Relaxed surfaces of GeAs15Al16 (I-43m)

Miller indices refer to the conventional cell with roughly a = 11.4 Å. A slab's termination, or an adsorbate's site, needn't be the most stable one. Unless it was free, the lattice is the bulk crystal's, which may come from another functional.

A (110) slab (16 Al, 15 As and 1 Ge atoms), relaxed in RPBE with the first 16 atoms held:
32
Lattice="10.0107 0 0 -3.3369 9.4382 0 0 0 20.0586" pbc="T T F"
As 6.458 2.194 5.518
As 3.201 4.527 5.542
As -0.084 6.82 5.518
Ge 0.015 0.021 5.668
Al 8.796 2.098 6.165
Al 5.532 4.336 6.248
Al 2.244 6.66 6.248
Al -0.954 8.993 6.165
Al 2.5 3.536 7.747
Al 5.843 8.263 7.745
As 3.346 1.181 7.756
Al 5.847 1.18 7.753
As -0.002 3.548 7.756
Al -0.837 5.906 7.753
As 6.672 5.892 7.76
As 3.331 8.255 7.76
As 0.013 0.019 9.817
As 6.691 2.369 9.802
As 3.343 4.727 9.8
As 0.003 7.098 9.802
Al 2.526 0.039 9.887
Al -0.805 2.394 9.887
Al 5.863 4.745 9.887
Al 2.519 7.11 9.887
Al 5.584 0.812 11.346
Al -1.096 5.536 11.346
Al 2.247 3.177 11.357
Al 5.584 7.897 11.35
As 3.24 1.039 12.071
As -0.1 3.401 12.071
As 6.569 5.753 12.065
As 3.234 8.111 12.065

A (110) slab with Cl added as an adsorbate (16 Al, 15 As, 1 Cl and 1 Ge atoms), relaxed in RPBE with the first 16 atoms held:
33
Lattice="10.0107 0 0 -3.3369 9.4382 0 0 0 20.0586" pbc="T T F"
As 3.207 0.994 5.563
As -0.131 3.355 5.563
As 6.54 5.71 5.556
As 3.204 8.069 5.556
Al 2.221 3.141 6.246
Al 5.557 7.859 6.244
Al 5.556 0.775 6.251
Al -1.121 5.497 6.251
As 6.674 2.36 7.762
Al 9.174 2.356 7.768
As 3.335 4.717 7.771
Al 5.837 4.716 7.755
As 0 7.079 7.762
Al 2.5 7.075 7.755
Al -0.837 9.435 7.768
As 6.672 9.436 7.753
As 3.346 1.172 9.822
As -0.01 3.546 9.821
As 6.688 5.913 9.81
As 3.345 8.277 9.81
Al 5.862 8.291 9.85
Al 5.867 1.229 9.901
Al 2.52 3.564 9.92
Al -0.796 5.942 9.901
Al 5.558 4.401 11.372
Al 2.296 6.707 11.371
Al 8.801 2.177 11.481
Al -0.881 9.023 11.483
Ge 0.068 0.097 11.931
As 6.463 2.248 12.125
As 3.229 4.567 12.09
As -0.035 6.842 12.125
Cl 5.832 8.252 13.552
